Relaxed point defects in TiSrAu2O4 (C2/c)

Each is one defect in a periodic cell, named by the atoms that it adds and removes. Nearby atoms may have rearranged, and its site needn't be the most stable one. Unless it was free, the lattice is the bulk crystal's, which may come from another functional.

Au in place of one Sr atom (Au21O40Sr9Ti10, charge -1), relaxed in r2SCAN:
80
Lattice="-7.8272 -3.504 5.4166 3.2243 -3.504 10.9692 -6.2929 10.5121 -0.0453" pbc="T T T"
O -5.611 5.893 1.127
Ti -0.347 0.739 1.354
O -1.626 2.213 1.618
Au -3.676 6.259 1.586
O -1.708 -0.503 2.212
O -6.106 4.037 3.187
O -6.155 1.29 3.631
O -6.117 8.34 3.572
Au -4.202 4.317 3.802
Au -10.536 7.881 3.809
Ti -1.063 -0.86 4.119
Ti -7.383 2.658 4.083
Au -4.237 1.021 4.191
Sr -6.985 6.101 4.153
Sr -7.37 -0.785 4.298
O -8.586 8.188 4.258
O -8.612 4.236 4.805
O -2.347 0.7 4.872
O -6.898 3 5.948
O -13.355 6.215 5.999
O -0.762 -0.724 6.063
O -0.761 2.307 6.51
O -6.911 -1.481 6.563
O -7.093 5.855 6.588
Sr -2.377 -2.639 6.725
Au -5.096 2.528 6.704
Au -11.461 5.871 6.693
Au 1.119 -1.043 6.771
Ti -1.982 0.87 6.801
Ti -8.224 4.297 6.75
Sr -2.252 4.406 6.788
Au -9.354 0.79 6.918
Au -5.105 -0.872 7.084
Au -5.171 6.217 7.083
O -9.541 5.583 7.247
O -3.211 2.182 7.329
O -9.478 2.807 7.469
O -3.208 -0.532 7.649
O -3.235 6.468 7.655
O -1.368 0.551 8.74
O -7.686 4.011 8.691
O -7.668 -2.963 8.759
O -1.355 -2.2 9.041
Au -5.733 -2.699 9.329
Au -5.745 4.272 9.255
Sr -8.659 -0.838 9.443
O -7.612 1.388 9.419
Au 0.543 -2.522 9.646
Ti -2.575 -0.867 9.552
Ti -8.903 2.635 9.571
Au -12.021 4.565 9.585
Sr -8.601 6.079 9.57
Sr -2.269 2.615 9.676
O -3.806 -2.324 9.786
Au -5.693 1.059 9.787
O -10.169 1.252 9.827
O -3.831 4.665 9.759
O -3.794 0.707 10.341
O -10.155 4.225 10.317
O 2.394 -2.915 10.385
O -2.275 -0.726 11.502
O -8.593 2.874 11.554
O -2.309 -4.67 12.056
Au -0.408 -1.161 12.144
Sr -3.797 -2.599 12.233
Sr -3.974 4.392 12.2
Ti -3.564 0.866 12.307
Au -6.737 2.478 12.286
Ti -9.812 4.407 12.304
Au -6.682 -0.808 12.457
Au -0.413 -4.262 12.597
O -4.797 -4.803 12.786
O -4.813 2.171 12.841
O -4.762 -0.531 13.065
O -9.267 4.159 14.253
O -9.178 1.372 14.524
Au -7.29 -2.63 14.724
Ti -10.465 2.66 14.968
Au -7.262 1.073 15.086
O -5.417 -2.166 15.197
